Relaxed crystal structures

CsZrI3 (P63/mmc), relaxed in r2SCAN+rVV10:
{"group": "P6_3/mmc", "cell": {"a": 8.506, "c": 6.265}, "sites": [["Cs", "2d", "1/3", "2/3", 0.75], ["Zr", "2a", 0, 0, 0], ["I", "6h", 0.1728, 0.3456, 0.25]]}

CsI3Br (P-6m2), relaxed in r2SCAN+rVV10:
{"group": "P-6m2", "cell": {"a": 6.587, "c": 5.87}, "sites": [["Cs", "1a", 0, 0, 0], ["Br", "1c", "1/3", "2/3", 0], ["I", "1d", "1/3", "2/3", 0.5], ["I", "2i", "2/3", "1/3", 0.2502]]}

CsRbI3 (Cm), relaxed in r2SCAN+rVV10:
{"group": "Cm", "cell": {"a": 8.971, "b": 6.402, "c": 9.158, "beta": 103.21}, "sites": [["Cs", "2a", 0.696, 0, 0.204], ["Rb", "2a", 0.3248, 0, 0.7752], ["I", "2a", 0.0108, 0, -0.02], ["I", "4b", 0.014, 0.2502, 0.5021]]}

CsRbI3 (Cmmm), relaxed in r2SCAN+rVV10:
{"group": "Cmmm", "cell": {"a": 12.599, "b": 13.27, "c": 6.372}, "sites": [["Cs", "4g", 0.3165, 0, 0], ["Rb", "4j", 0, 0.1843, 0.5], ["I", "2a", 0, 0, 0], ["I", "2c", 0.5, 0, 0.5], ["I", "8m", 0.25, 0.25, 0.25]]}

RbKI3 (Cm), relaxed in r2SCAN+rVV10:
{"group": "Cm", "cell": {"a": 8.659, "b": 6.356, "c": 8.713, "beta": 103.19}, "sites": [["Rb", "2a", 0.683, 0, 0.22], ["K", "2a", 0.3062, 0, 0.7878], ["I", "2a", 0.0003, 0, 0.002], ["I", "4b", -0.0021, 0.2503, 0.5152]]}

CsTlI3 (Cm), relaxed in r2SCAN+rVV10:
{"group": "Cm", "cell": {"a": 8.569, "b": 6.416, "c": 8.875, "beta": 105.27}, "sites": [["Cs", "2a", 0.68, 0, 0.22], ["Tl", "2a", 0.3182, 0, 0.8081], ["I", "2a", 0.0079, 0, 0.0015], ["I", "4b", 0.0167, 0.2508, 0.5442]]}

CsTlI3 (Cm), relaxed in r2SCAN:
{"group": "Cm", "cell": {"a": 8.851, "b": 6.443, "c": 9.064, "beta": 103.83}, "sites": [["Cs", "2a", 0.68, 0, 0.22], ["Tl", "2a", 0.298, 0, 0.7972], ["I", "2a", 0.0037, 0, 0.0003], ["I", "4b", 0.0067, 0.2507, 0.5396]]}

CsTlI3 (Cmcm), relaxed in r2SCAN+rVV10:
{"group": "Cmcm", "cell": {"a": 4.748, "b": 15.103, "c": 12.091}, "sites": [["Cs", "4c", 0, 0.2491, 0.25], ["Tl", "4a", 0, 0, 0], ["I", "4c", 0, 0.9624, 0.25], ["I", "8f", 0, 0.6424, 0.0365]]}
